Relaxed structures from a DFT study of the reaction Hf-O-H* + SiMe3(NMe2) → Hf-O-SiMe3* + HNMe2 (next cycle's ligand exchange; following O-H* + HfCl4 → O-HfCl3* + HCl and then O-HfCl3* + H2O → O-HfCl2(OH)* + HCl and then O-HfCl2(OH)* + H2O → O-HfCl(OH)2* + HCl and then O-HfCl(OH)2* + H2O → O-Hf(OH)3* + HCl; the grafted Hf is bonded to one O and one OH of the surface) on α-cristobalite SiO2(101) with 4.9 single silanols per nm²

They can include metastable forms and reference structures, such as a clean host or a free molecule. Learned potentials proposed many of the starting structures, and made any amorphous part.

A slab (C5H33HfNO67Si33), relaxed in r2SCAN+rVV10 with the first 40 atoms held:
140
Lattice="12.8567 0 0 -2.0524 12.6918 0 0 0 27.5" pbc="T T F"
H 7.08 2.814 6
H 3.353 5.987 6
H -0.375 9.16 6
H 8.755 12.333 6
H 1.73 0.184 6.474
H 10.859 3.357 6.474
H 7.132 6.53 6.474
H 3.405 9.703 6.474
O 5.86 1.102 7.332
O 2.133 4.275 7.332
O 11.262 7.448 7.332
O 7.535 10.621 7.332
Si 6.589 2.542 7.355
Si 2.862 5.715 7.355
Si -0.866 8.888 7.355
Si 8.264 12.061 7.355
Si 2.254 0.294 7.843
O 9.266 0.518 7.774
Si 11.383 3.467 7.843
O 5.539 3.691 7.774
Si 7.656 6.64 7.843
O 1.812 6.864 7.774
Si 3.929 9.813 7.843
O 10.942 10.037 7.774
O 0 2.816 7.898
O 9.129 5.989 7.898
O 5.402 9.162 7.898
O 1.675 12.335 7.898
Si 5.232 0.017 8.345
O 2.383 1.84 8.29
Si 1.505 3.19 8.345
O 11.512 5.013 8.29
Si 10.634 6.363 8.345
O 7.785 8.186 8.29
Si 6.907 9.536 8.345
O 4.058 11.358 8.29
O 7.806 2.577 8.414
O 4.078 5.75 8.414
O 0.351 8.923 8.414
O 9.48 12.096 8.414
Si 9.107 1.721 8.849
Si 1.65 8.061 8.848
Si 10.78 11.239 8.848
O 10.408 2.676 8.864
Si 5.377 4.892 8.852
O 6.679 5.848 8.863
O 2.95 9.021 8.865
O -0.774 12.193 8.865
O 5.247 0.67 9.821
O 1.546 3.831 9.825
O 10.645 7.007 9.826
O 6.911 10.161 9.835
O 8.938 1.136 10.347
O 5.185 4.311 10.345
O 1.454 7.447 10.328
O 10.579 10.668 10.344
O 0.097 2.17 11.229
O 1.765 11.7 11.239
Si 4.58 0.435 11.267
Si 0.889 3.584 11.273
O 9.204 5.378 11.284
Si 10 6.785 11.286
O 5.463 8.543 11.33
Si 6.28 9.934 11.299
O 3.575 1.635 11.636
O -0.131 4.79 11.611
O 9 8.006 11.634
O 5.283 11.164 11.649
Si 1.961 7.661 11.849
Si 9.447 1.381 11.866
Si 5.689 4.524 11.871
Si -1.75 10.876 11.859
O 10.906 0.746 12.125
O 7.154 3.881 12.08
O 3.423 7.03 12.088
O -0.289 10.225 12.053
O 9.565 2.947 12.214
O 5.826 6.089 12.235
O 2.1 9.235 12.175
O -1.612 12.44 12.239
Si 1.257 10.606 12.328
O 5.765 0.465 12.377
Si 12.456 1.122 12.364
O 2.031 3.588 12.417
Si 8.683 4.295 12.376
O 11.182 6.789 12.392
Si 4.956 7.438 12.416
O 7.458 9.972 12.405
Si 5.056 12.349 12.718
O 8.386 0.624 12.834
Si 3.372 2.759 12.798
O 4.643 3.759 12.837
Si -0.36 5.919 12.751
O 0.911 6.92 12.834
Si 8.795 9.133 12.783
O 10.068 10.128 12.846
O -0.18 1.802 13.829
O 1.528 11.192 13.795
O 8.812 4.896 13.875
O 5.236 7.966 13.913
H 0.704 1.7 14.208
O 3.068 2.091 14.237
H 9.697 5.101 14.197
O -0.679 5.214 14.184
O 4.71 11.692 14.196
H -0.363 4.312 14.304
O 8.634 8.488 14.26
H 7.821 7.993 14.415
H 4.691 8.612 14.418
H 5.263 10.974 14.534
H 3.747 1.573 14.719
H -0.843 9.608 14.764
H 10.494 11.478 14.998
H 11.195 8.134 15.307
H 0.111 8.21 15.276
Hf 2.657 11.274 15.381
C -0.797 8.787 15.478
O 3.991 9.728 15.578
H -0.841 12.114 15.642
O 4.821 0.531 15.786
C -1.869 11.841 15.901
H 12.52 0.059 16.211
H 3.816 9.117 16.3
H 8.886 9.422 16.539
H 4.763 0.981 16.629
O 1.523 10.643 16.749
N -0.753 9.309 16.849
H 0.644 10.131 16.862
Si 10.943 10.58 17.27
C 9.225 9.884 17.469
H 0.316 7.665 17.605
H 8.517 10.676 17.727
H 11.416 7.505 17.757
C -0.607 8.217 17.81
H 9.18 9.133 18.262
H -0.547 8.61 18.826
H -0.27 11.618 18.802
C -1.322 11.332 18.874
H -1.902 12.232 19.094
H -1.436 10.658 19.726

A slab (C5H33HfNO67Si33), relaxed in r2SCAN+rVV10 with the first 40 atoms held:
140
Lattice="12.8567 0 0 -2.0524 12.6918 0 0 0 27.5" pbc="T T F"
H 7.08 2.814 6
H 3.353 5.987 6
H -0.375 9.16 6
H 8.755 12.333 6
H 1.73 0.184 6.474
H 10.859 3.357 6.474
H 7.132 6.53 6.474
H 3.405 9.703 6.474
O 5.86 1.102 7.332
O 2.133 4.275 7.332
O 11.262 7.448 7.332
O 7.535 10.621 7.332
Si 6.589 2.542 7.355
Si 2.862 5.715 7.355
Si -0.866 8.888 7.355
Si 8.264 12.061 7.355
Si 2.254 0.294 7.843
O 9.266 0.518 7.774
Si 11.383 3.467 7.843
O 5.539 3.691 7.774
Si 7.656 6.64 7.843
O 1.812 6.864 7.774
Si 3.929 9.813 7.843
O 10.942 10.037 7.774
O 0 2.816 7.898
O 9.129 5.989 7.898
O 5.402 9.162 7.898
O 1.675 12.335 7.898
Si 5.232 0.017 8.345
O 2.383 1.84 8.29
Si 1.505 3.19 8.345
O 11.512 5.013 8.29
Si 10.634 6.363 8.345
O 7.785 8.186 8.29
Si 6.907 9.536 8.345
O 4.058 11.358 8.29
O 7.806 2.577 8.414
O 4.078 5.75 8.414
O 0.351 8.923 8.414
O 9.48 12.096 8.414
Si 1.647 8.063 8.847
Si 10.778 11.238 8.849
Si 9.108 1.72 8.85
O 10.408 2.676 8.864
Si 5.377 4.894 8.854
O 6.682 5.846 8.863
O 2.952 9.018 8.866
O -0.774 12.191 8.864
O 5.251 0.658 9.827
O 1.548 3.829 9.825
O 10.648 6.999 9.83
O 6.937 10.16 9.833
O 1.426 7.458 10.327
O 10.564 10.663 10.34
O 8.94 1.138 10.351
O 5.18 4.338 10.357
O 0.118 2.142 11.226
O 1.78 11.66 11.235
Si 4.593 0.394 11.275
Si 0.899 3.561 11.272
O 9.241 5.336 11.284
Si 10.019 6.756 11.295
O 5.52 8.467 11.26
Si 6.31 9.876 11.288
O -0.128 4.756 11.621
O 5.283 11.082 11.646
O 3.587 1.587 11.66
O 9.007 7.958 11.663
Si 1.951 7.653 11.843
Si 9.45 1.353 11.874
Si 5.686 4.521 11.886
Si -1.754 10.851 11.855
O 3.421 7.018 12.022
O -0.293 10.19 12.008
O 10.916 0.735 12.124
O 7.157 3.885 12.072
O 2.096 9.218 12.208
O -1.604 12.414 12.238
O 9.544 2.912 12.263
O 5.797 6.072 12.322
Si 1.238 10.584 12.329
O 5.788 0.399 12.379
Si 12.471 1.096 12.363
O 2.05 3.568 12.405
Si 8.687 4.279 12.383
O 11.201 6.755 12.397
Si 4.939 7.442 12.387
O 7.465 9.917 12.413
Si 5.076 12.27 12.707
O 8.397 0.557 12.826
Si 3.376 2.728 12.802
O 4.667 3.704 12.838
Si -0.343 5.887 12.762
O 0.928 6.888 12.837
Si 8.812 9.096 12.808
O 10.07 10.105 12.843
O -0.159 1.775 13.829
O 5.14 8.112 13.839
O 1.455 11.202 13.793
O 8.791 4.9 13.878
H 0.742 1.72 14.178
O 3.062 2.086 14.25
H 9.667 5.13 14.209
O -0.638 5.178 14.197
O 4.758 11.591 14.193
H -0.387 4.252 14.281
O 8.679 8.469 14.291
H 4.478 8.628 14.367
H 5.226 10.77 14.407
H 7.928 7.891 14.458
H 3.137 6.255 14.557
H 3.767 1.583 14.719
H 3.933 4.763 15.044
Hf 2.67 11.338 15.309
H 2.234 5.018 15.429
C 3.205 5.514 15.355
O 5.028 0.617 15.486
H 5.827 1.146 15.475
O 3.661 9.625 15.477
H 1.21 7.234 15.915
H 3.358 8.901 16.128
H 5.73 7.558 16.299
H 6.137 5.876 16.628
C 1.363 7.651 16.911
H 0.919 8.649 16.939
O 1.545 11.119 16.868
Si 3.731 6.259 16.974
C 5.539 6.723 16.975
N 2.798 7.746 17.209
H 1.019 11.712 17.404
H 0.829 7.021 17.635
H 5.9 6.992 17.969
H 3.9 4.101 18.166
H 2.321 4.826 18.442
C 3.388 5.047 18.359
C 3.014 8.411 18.498
H 2.575 9.411 18.472
H 4.084 8.51 18.692
H 3.733 5.416 19.327
H 2.56 7.857 19.331

A slab (C5H33HfNO67Si33), relaxed in r2SCAN+rVV10 with the first 40 atoms held:
140
Lattice="12.8567 0 0 -2.0524 12.6918 0 0 0 27.5" pbc="T T F"
H 7.08 2.814 6
H 3.353 5.987 6
H -0.375 9.16 6
H 8.755 12.333 6
H 1.73 0.184 6.474
H 10.859 3.357 6.474
H 7.132 6.53 6.474
H 3.405 9.703 6.474
O 5.86 1.102 7.332
O 2.133 4.275 7.332
O 11.262 7.448 7.332
O 7.535 10.621 7.332
Si 6.589 2.542 7.355
Si 2.862 5.715 7.355
Si -0.866 8.888 7.355
Si 8.264 12.061 7.355
Si 2.254 0.294 7.843
O 9.266 0.518 7.774
Si 11.383 3.467 7.843
O 5.539 3.691 7.774
Si 7.656 6.64 7.843
O 1.812 6.864 7.774
Si 3.929 9.813 7.843
O 10.942 10.037 7.774
O 0 2.816 7.898
O 9.129 5.989 7.898
O 5.402 9.162 7.898
O 1.675 12.335 7.898
Si 5.232 0.017 8.345
O 2.383 1.84 8.29
Si 1.505 3.19 8.345
O 11.512 5.013 8.29
Si 10.634 6.363 8.345
O 7.785 8.186 8.29
Si 6.907 9.536 8.345
O 4.058 11.358 8.29
O 7.806 2.577 8.414
O 4.078 5.75 8.414
O 0.351 8.923 8.414
O 9.48 12.096 8.414
Si 1.648 8.063 8.849
Si 9.107 1.719 8.853
O 10.407 2.676 8.865
Si 5.377 4.894 8.858
O 6.682 5.845 8.863
O 2.952 9.018 8.865
Si 10.781 11.238 8.85
O -0.775 12.195 8.863
O 5.231 0.664 9.824
O 1.535 3.843 9.817
O 10.625 6.998 9.831
O 6.964 10.169 9.823
O 1.431 7.463 10.331
O 10.594 10.66 10.345
O 8.939 1.136 10.356
O 5.184 4.353 10.37
O 0.071 2.196 11.233
O 5.506 8.492 11.229
Si 4.575 0.439 11.28
Si 0.862 3.61 11.257
O 9.202 5.37 11.318
Si 9.988 6.787 11.298
Si 6.296 9.9 11.258
O 1.749 11.716 11.288
O 3.593 1.658 11.649
O -0.155 4.819 11.586
O 5.265 11.118 11.553
O 8.986 8.004 11.655
Si 9.428 1.36 11.885
Si 5.66 4.56 11.908
Si 1.937 7.687 11.851
Si -1.753 10.887 11.866
O 7.122 3.918 12.133
O 3.406 7.054 12.057
O -0.297 10.243 12.098
O 10.898 0.765 12.163
O 2.08 9.253 12.194
O -1.618 12.459 12.21
O 9.498 2.922 12.261
O 5.786 6.118 12.32
O 5.797 0.452 12.357
Si 12.455 1.136 12.37
O 2.013 3.629 12.389
Si 8.662 4.299 12.413
O 11.175 6.806 12.397
Si 4.928 7.489 12.378
O 7.428 9.955 12.408
Si 1.247 10.628 12.396
Si -0.371 5.931 12.746
Si 5.051 12.265 12.655
O 8.38 0.54 12.832
Si 3.334 2.787 12.794
O 0.905 6.924 12.84
Si 8.786 9.145 12.796
O 10.038 10.161 12.84
O 4.614 3.778 12.864
O -0.143 1.794 13.84
O 5.14 8.227 13.802
O 8.813 4.898 13.913
O 1.531 11.21 13.858
H 0.778 1.778 14.145
H 5.14 10.591 14.129
O 4.726 11.469 14.086
O 2.973 2.126 14.222
H 9.704 5.111 14.215
O -0.691 5.2 14.165
H -0.363 4.302 14.281
O 8.646 8.523 14.283
H 7.884 7.956 14.438
H 4.391 8.585 14.361
H 3.664 1.564 14.658
H 5.706 1.25 14.935
O 4.993 0.693 15.249
O 3.394 9.432 15.311
Hf 2.741 11.387 15.413
H 7.771 0.941 15.588
H 2.745 8.78 15.592
H 6.277 11.495 16.096
H 5.564 9.885 16.342
H 7.129 2.394 16.355
C 7.67 1.463 16.541
C 5.756 10.855 16.806
O 1.406 11.288 16.809
H 8.679 1.736 16.856
H 0.452 11.318 16.865
N 4.47 11.466 17.227
H 4.461 1.222 17.655
H 6.409 10.691 17.67
Si 6.814 0.447 17.863
H 3.717 9.605 17.881
C 3.913 10.595 18.295
C 5.208 1.178 18.446
H 2.976 11.003 18.665
H 5.399 2.2 18.789
H 4.626 10.486 19.119
H 6.88 12.579 19.086
C 7.966 0.329 19.336
H 4.791 0.626 19.291
H 8.163 1.344 19.694
H 5.486 12.464 20.171

A slab (C3H26HfO67Si33), relaxed in r2SCAN+rVV10 with the first 40 atoms held:
130
Lattice="12.8567 0 0 -2.0524 12.6918 0 0 0 27.5" pbc="T T F"
H 7.08 2.814 6
H 3.353 5.987 6
H -0.375 9.16 6
H 8.755 12.333 6
H 1.73 0.184 6.474
H 10.859 3.357 6.474
H 7.132 6.53 6.474
H 3.405 9.703 6.474
O 5.86 1.102 7.332
O 2.133 4.275 7.332
O 11.262 7.448 7.332
O 7.535 10.621 7.332
Si 6.589 2.542 7.355
Si 2.862 5.715 7.355
Si -0.866 8.888 7.355
Si 8.264 12.061 7.355
Si 2.254 0.294 7.843
O 9.266 0.518 7.774
Si 11.383 3.467 7.843
O 5.539 3.691 7.774
Si 7.656 6.64 7.843
O 1.812 6.864 7.774
Si 3.929 9.813 7.843
O 10.942 10.037 7.774
O 0 2.816 7.898
O 9.129 5.989 7.898
O 5.402 9.162 7.898
O 1.675 12.335 7.898
Si 5.232 0.017 8.345
O 2.383 1.84 8.29
Si 1.505 3.19 8.345
O 11.512 5.013 8.29
Si 10.634 6.363 8.345
O 7.785 8.186 8.29
Si 6.907 9.536 8.345
O 4.058 11.358 8.29
O 7.806 2.577 8.414
O 4.078 5.75 8.414
O 0.351 8.923 8.414
O 9.48 12.096 8.414
Si 9.107 1.72 8.849
Si 1.649 8.061 8.847
Si 10.78 11.239 8.849
O 10.408 2.675 8.864
Si 5.377 4.892 8.854
O 6.679 5.848 8.863
O 2.951 9.02 8.866
O -0.774 12.192 8.864
O 5.258 0.683 9.817
O 1.546 3.831 9.824
O 10.641 7.004 9.828
O 6.922 10.152 9.839
O 8.93 1.133 10.346
O 1.442 7.446 10.325
O 10.577 10.668 10.344
O 5.185 4.317 10.35
O 0.105 2.157 11.225
O 1.799 11.665 11.175
Si 4.594 0.41 11.258
Si 0.894 3.572 11.272
O 9.225 5.355 11.288
Si 10.012 6.77 11.294
O 5.505 8.495 11.321
Si 6.308 9.896 11.305
O -0.127 4.773 11.618
O 3.574 1.586 11.661
O 9.008 7.979 11.663
O 5.289 11.109 11.665
Si 1.962 7.643 11.843
Si 9.451 1.361 11.862
Si 5.692 4.502 11.879
Si -1.74 10.869 11.857
O -0.272 10.222 12.021
O 10.912 0.725 12.1
O 7.163 3.867 12.073
O 3.429 7.011 12.05
O 9.564 2.922 12.231
O 2.108 9.216 12.181
O -1.599 12.433 12.239
O 5.819 6.061 12.281
Si 1.276 10.596 12.281
O 5.779 0.423 12.371
Si 12.459 1.108 12.358
O 2.047 3.573 12.403
Si 8.692 4.278 12.379
O 11.2 6.776 12.39
Si 4.953 7.417 12.41
O 7.479 9.946 12.416
Si 5.069 12.307 12.714
O 8.396 0.587 12.828
Si 3.37 2.73 12.804
O 4.66 3.709 12.838
Si -0.351 5.902 12.761
O 0.928 6.894 12.834
Si 8.822 9.118 12.807
O 10.091 10.117 12.848
O 1.559 11.238 13.724
O -0.202 1.791 13.824
O 8.809 4.882 13.878
O 5.185 7.986 13.903
H 0.663 1.673 14.237
O 3.04 2.091 14.249
H 9.691 5.088 14.208
O -0.676 5.192 14.187
O 4.731 11.661 14.208
H -0.365 4.288 14.308
O 8.683 8.499 14.295
H 4.59 8.588 14.393
H 7.912 7.949 14.464
H 5.285 10.93 14.515
H -0.295 9 14.569
H 3.712 1.598 14.763
H -0.915 12.006 14.863
Hf 2.628 11.32 15.338
H 11.204 8.564 15.592
C -0.596 8.846 15.608
O 3.835 9.717 15.6
O 4.894 0.562 15.718
H 5.673 1.11 15.821
H 10.506 11.603 15.801
C -1.281 11.813 15.875
H -0.029 7.997 15.999
H 3.594 9.077 16.275
H 0.899 0.035 16.462
Si -0.338 10.388 16.623
O 1.273 10.795 16.589
C -0.828 10.109 18.397
H 10.969 9.856 18.475
H -0.257 9.29 18.84
H -0.651 11.003 18.999

A slab (C3H26HfO67Si33), relaxed in r2SCAN+rVV10 with the first 40 atoms held:
130
Lattice="12.8567 0 0 -2.0524 12.6918 0 0 0 27.5" pbc="T T F"
H 7.08 2.814 6
H 3.353 5.987 6
H -0.375 9.16 6
H 8.755 12.333 6
H 1.73 0.184 6.474
H 10.859 3.357 6.474
H 7.132 6.53 6.474
H 3.405 9.703 6.474
O 5.86 1.102 7.332
O 2.133 4.275 7.332
O 11.262 7.448 7.332
O 7.535 10.621 7.332
Si 6.589 2.542 7.355
Si 2.862 5.715 7.355
Si -0.866 8.888 7.355
Si 8.264 12.061 7.355
Si 2.254 0.294 7.843
O 9.266 0.518 7.774
Si 11.383 3.467 7.843
O 5.539 3.691 7.774
Si 7.656 6.64 7.843
O 1.812 6.864 7.774
Si 3.929 9.813 7.843
O 10.942 10.037 7.774
O 0 2.816 7.898
O 9.129 5.989 7.898
O 5.402 9.162 7.898
O 1.675 12.335 7.898
Si 5.232 0.017 8.345
O 2.383 1.84 8.29
Si 1.505 3.19 8.345
O 11.512 5.013 8.29
Si 10.634 6.363 8.345
O 7.785 8.186 8.29
Si 6.907 9.536 8.345
O 4.058 11.358 8.29
O 7.806 2.577 8.414
O 4.078 5.75 8.414
O 0.351 8.923 8.414
O 9.48 12.096 8.414
Si 9.108 1.72 8.849
Si 1.649 8.062 8.848
Si 10.78 11.238 8.848
O 10.407 2.677 8.864
Si 5.377 4.892 8.853
O 6.679 5.847 8.863
O 2.951 9.02 8.865
O -0.774 12.193 8.864
O 5.253 0.676 9.82
O 1.54 3.833 9.823
O 10.64 7.008 9.826
O 6.918 10.157 9.837
O 8.947 1.133 10.349
O 5.183 4.313 10.348
O 1.446 7.449 10.328
O 10.576 10.66 10.34
O 0.103 2.171 11.244
O 1.773 11.687 11.204
Si 4.584 0.424 11.263
Si 0.888 3.588 11.274
O 9.213 5.369 11.285
Si 10.001 6.783 11.289
O 5.48 8.516 11.315
Si 6.294 9.91 11.3
O -0.128 4.794 11.618
O 8.996 7.994 11.648
O 3.576 1.615 11.652
O 5.284 11.133 11.653
Si 1.96 7.659 11.847
Si 9.458 1.375 11.867
Si 5.691 4.514 11.875
Si -1.748 10.865 11.855
O -0.283 10.213 12.026
O 10.916 0.744 12.137
O 7.159 3.874 12.075
O 3.422 7.021 12.068
O 9.565 2.939 12.222
O 2.108 9.233 12.176
O -1.6 12.431 12.222
O 5.82 6.076 12.256
Si 1.258 10.602 12.299
O 5.77 0.437 12.376
Si 12.471 1.11 12.373
O 2.045 3.599 12.403
Si 8.687 4.29 12.377
O 11.187 6.791 12.388
Si 4.951 7.428 12.408
O 7.459 9.954 12.416
Si 5.067 12.327 12.707
O 8.39 0.609 12.827
Si 3.368 2.754 12.799
O 4.656 3.733 12.842
Si -0.36 5.924 12.758
O 0.914 6.922 12.838
Si 8.804 9.124 12.801
O 10.069 10.126 12.839
O -0.152 1.76 13.848
O 1.533 11.224 13.753
O 8.804 4.891 13.877
O 5.206 7.986 13.899
H 0.755 1.725 14.185
O 3.03 2.108 14.239
H 9.685 5.106 14.206
O -0.689 5.225 14.189
O 4.739 11.674 14.202
H -0.331 4.346 14.349
O 8.657 8.49 14.28
H 7.864 7.97 14.447
H 4.621 8.599 14.393
H 5.286 10.931 14.494
H 3.702 1.608 14.749
H -0.555 9.247 14.773
Hf 2.663 11.347 15.321
O 3.852 9.714 15.537
H -1.379 10.644 15.459
O 4.891 0.599 15.669
C -0.997 9.647 15.691
H 5.631 1.18 15.853
H 11.001 9.016 15.932
H 3.59 9.083 16.215
H 1.482 7.683 16.304
O 1.433 10.783 16.679
Si 0.247 9.696 17.073
C 1.058 8.021 17.255
H 0.334 7.263 17.563
H 1.854 8.034 18.006
H -0.972 11.23 18.578
C -0.529 10.236 18.675
H -1.32 9.547 18.983
H 0.209 10.278 19.479

A slab (C3H26HfO67Si33), relaxed in r2SCAN+rVV10 with the first 40 atoms held:
130
Lattice="12.8567 0 0 -2.0524 12.6918 0 0 0 27.5" pbc="T T F"
H 7.08 2.814 6
H 3.353 5.987 6
H -0.375 9.16 6
H 8.755 12.333 6
H 1.73 0.184 6.474
H 10.859 3.357 6.474
H 7.132 6.53 6.474
H 3.405 9.703 6.474
O 5.86 1.102 7.332
O 2.133 4.275 7.332
O 11.262 7.448 7.332
O 7.535 10.621 7.332
Si 6.589 2.542 7.355
Si 2.862 5.715 7.355
Si -0.866 8.888 7.355
Si 8.264 12.061 7.355
Si 2.254 0.294 7.843
O 9.266 0.518 7.774
Si 11.383 3.467 7.843
O 5.539 3.691 7.774
Si 7.656 6.64 7.843
O 1.812 6.864 7.774
Si 3.929 9.813 7.843
O 10.942 10.037 7.774
O 0 2.816 7.898
O 9.129 5.989 7.898
O 5.402 9.162 7.898
O 1.675 12.335 7.898
Si 5.232 0.017 8.345
O 2.383 1.84 8.29
Si 1.505 3.19 8.345
O 11.512 5.013 8.29
Si 10.634 6.363 8.345
O 7.785 8.186 8.29
Si 6.907 9.536 8.345
O 4.058 11.358 8.29
O 7.806 2.577 8.414
O 4.078 5.75 8.414
O 0.351 8.923 8.414
O 9.48 12.096 8.414
Si 9.104 1.72 8.845
Si 1.649 8.062 8.847
Si 10.78 11.239 8.849
O 10.408 2.671 8.865
Si 5.378 4.893 8.853
O 6.68 5.849 8.863
O 2.951 9.02 8.865
O -0.774 12.193 8.864
O 5.259 0.681 9.818
O 1.548 3.812 9.833
O 10.645 7.005 9.827
O 6.932 10.155 9.836
O 8.892 1.131 10.335
O 5.194 4.318 10.349
O 1.446 7.45 10.327
O 10.583 10.672 10.348
O 1.791 11.677 11.182
Si 4.598 0.416 11.262
O 0.093 2.174 11.268
Si 0.911 3.573 11.293
O 9.255 5.34 11.292
Si 10.024 6.763 11.297
O 5.511 8.493 11.306
Si 6.314 9.892 11.298
O -0.094 4.791 11.627
O 3.589 1.598 11.668
O 9.009 7.964 11.668
O 5.292 11.103 11.651
Si 9.444 1.341 11.841
Si 1.971 7.655 11.843
Si 5.709 4.508 11.874
Si -1.741 10.868 11.864
O 10.901 0.679 12.011
O 3.436 7.017 12.049
O -0.27 10.227 12.035
O 7.181 3.871 12.066
O 9.576 2.897 12.226
O 2.119 9.229 12.172
O 5.834 6.068 12.272
Si 1.279 10.604 12.286
O -1.611 12.429 12.265
O 5.786 0.413 12.375
Si 12.426 1.095 12.355
O 2.066 3.572 12.42
Si 8.714 4.261 12.377
O 11.213 6.783 12.39
Si 4.962 7.419 12.401
O 7.481 9.938 12.413
Si 5.075 12.293 12.708
O 8.403 0.571 12.827
Si 3.395 2.736 12.822
O 4.679 3.724 12.835
Si -0.334 5.917 12.767
O 0.938 6.919 12.845
Si 8.822 9.107 12.807
O 10.09 10.106 12.848
O 1.568 11.24 13.732
O 12.553 1.775 13.826
O 8.836 4.856 13.879
O 5.197 8 13.891
H 9.722 5.053 14.208
O -0.664 5.21 14.193
O 4.747 11.628 14.197
O 3.125 2.104 14.276
H -0.294 4.334 14.344
O 8.678 8.494 14.296
H 4.582 8.573 14.388
H 0.226 1.307 14.482
H 7.91 7.938 14.463
H 5.294 10.883 14.481
H -0.402 9.124 14.678
H 3.822 1.629 14.771
H -0.796 12.163 14.811
Hf 2.653 11.338 15.336
O 3.808 9.703 15.606
O 4.985 0.572 15.705
H 11.055 8.847 15.703
C -0.727 9.05 15.72
H 5.776 1.101 15.809
H 10.596 11.948 15.79
C -1.176 12.075 15.834
H -0.231 8.183 16.163
H 3.544 9.062 16.271
H 1.105 0.309 16.371
O 1.287 10.889 16.611
Si -0.346 10.612 16.659
C -0.862 10.48 18.442
H 10.917 10.324 18.532
H -0.364 9.642 18.933
H -0.607 11.39 18.991

A slab (C3H26HfO67Si33), relaxed in r2SCAN+rVV10 with the first 40 atoms held:
130
Lattice="12.8567 0 0 -2.0524 12.6918 0 0 0 27.5" pbc="T T F"
H 7.08 2.814 6
H 3.353 5.987 6
H -0.375 9.16 6
H 8.755 12.333 6
H 1.73 0.184 6.474
H 10.859 3.357 6.474
H 7.132 6.53 6.474
H 3.405 9.703 6.474
O 5.86 1.102 7.332
O 2.133 4.275 7.332
O 11.262 7.448 7.332
O 7.535 10.621 7.332
Si 6.589 2.542 7.355
Si 2.862 5.715 7.355
Si -0.866 8.888 7.355
Si 8.264 12.061 7.355
Si 2.254 0.294 7.843
O 9.266 0.518 7.774
Si 11.383 3.467 7.843
O 5.539 3.691 7.774
Si 7.656 6.64 7.843
O 1.812 6.864 7.774
Si 3.929 9.813 7.843
O 10.942 10.037 7.774
O 0 2.816 7.898
O 9.129 5.989 7.898
O 5.402 9.162 7.898
O 1.675 12.335 7.898
Si 5.232 0.017 8.345
O 2.383 1.84 8.29
Si 1.505 3.19 8.345
O 11.512 5.013 8.29
Si 10.634 6.363 8.345
O 7.785 8.186 8.29
Si 6.907 9.536 8.345
O 4.058 11.358 8.29
O 7.806 2.577 8.414
O 4.078 5.75 8.414
O 0.351 8.923 8.414
O 9.48 12.096 8.414
Si 9.104 1.72 8.846
Si 1.649 8.062 8.848
O 10.408 2.672 8.865
Si 5.378 4.892 8.853
O 6.679 5.849 8.863
O 2.951 9.02 8.865
Si 10.78 11.239 8.85
O -0.774 12.193 8.864
O 5.259 0.68 9.818
O 1.547 3.816 9.831
O 10.642 7.005 9.827
O 6.929 10.156 9.836
O 8.899 1.132 10.336
O 5.193 4.315 10.348
O 1.447 7.447 10.327
O 10.583 10.674 10.35
O 1.791 11.675 11.182
Si 4.595 0.415 11.262
O 0.095 2.169 11.257
Si 0.906 3.572 11.289
O 9.245 5.347 11.293
Si 10.019 6.768 11.296
O 5.509 8.495 11.308
Si 6.31 9.896 11.298
O -0.104 4.786 11.625
O 3.585 1.596 11.665
O 9.008 7.972 11.665
O 5.289 11.107 11.651
Si 9.445 1.347 11.843
Si 1.97 7.651 11.844
Si 5.706 4.505 11.874
Si -1.741 10.869 11.866
O 10.902 0.69 12.028
O -0.271 10.228 12.038
O 7.176 3.867 12.069
O 3.436 7.017 12.055
O 9.575 2.905 12.223
O 2.115 9.225 12.174
O 5.833 6.066 12.268
Si 1.279 10.602 12.287
O -1.608 12.432 12.264
O 5.781 0.415 12.375
Si 12.431 1.099 12.356
O 2.06 3.571 12.418
Si 8.708 4.265 12.378
O 11.21 6.784 12.389
Si 4.964 7.418 12.402
O 7.478 9.946 12.412
Si 5.074 12.299 12.707
O 8.4 0.579 12.826
Si 3.388 2.735 12.818
O 4.673 3.722 12.835
Si -0.339 5.914 12.765
O 0.936 6.911 12.842
Si 8.818 9.113 12.806
O 10.088 10.11 12.851
O 1.573 11.235 13.733
O 12.563 1.781 13.827
O 8.83 4.859 13.881
O 5.208 7.994 13.892
H 9.714 5.064 14.209
O -0.671 5.208 14.191
O 4.75 11.636 14.198
O 3.108 2.098 14.269
H -0.315 4.324 14.335
O 8.665 8.498 14.293
H 0.341 1.388 14.436
H 4.603 8.579 14.391
H 7.882 7.963 14.461
H 5.307 10.899 14.484
H -0.351 9.102 14.622
H 3.798 1.614 14.764
H -0.749 12.16 14.83
Hf 2.66 11.324 15.335
H 11.097 8.797 15.625
O 3.832 9.695 15.591
O 4.962 0.56 15.71
C -0.687 9.006 15.658
H 5.742 1.103 15.832
H 10.622 11.898 15.76
C -1.153 12.03 15.839
H -0.191 8.132 16.089
H 3.574 9.053 16.257
H 1.103 0.246 16.415
Si -0.327 10.551 16.635
O 1.306 10.841 16.609
C -0.862 10.367 18.408
H 10.921 10.178 18.478
H -0.346 9.532 18.888
H -0.642 11.27 18.981
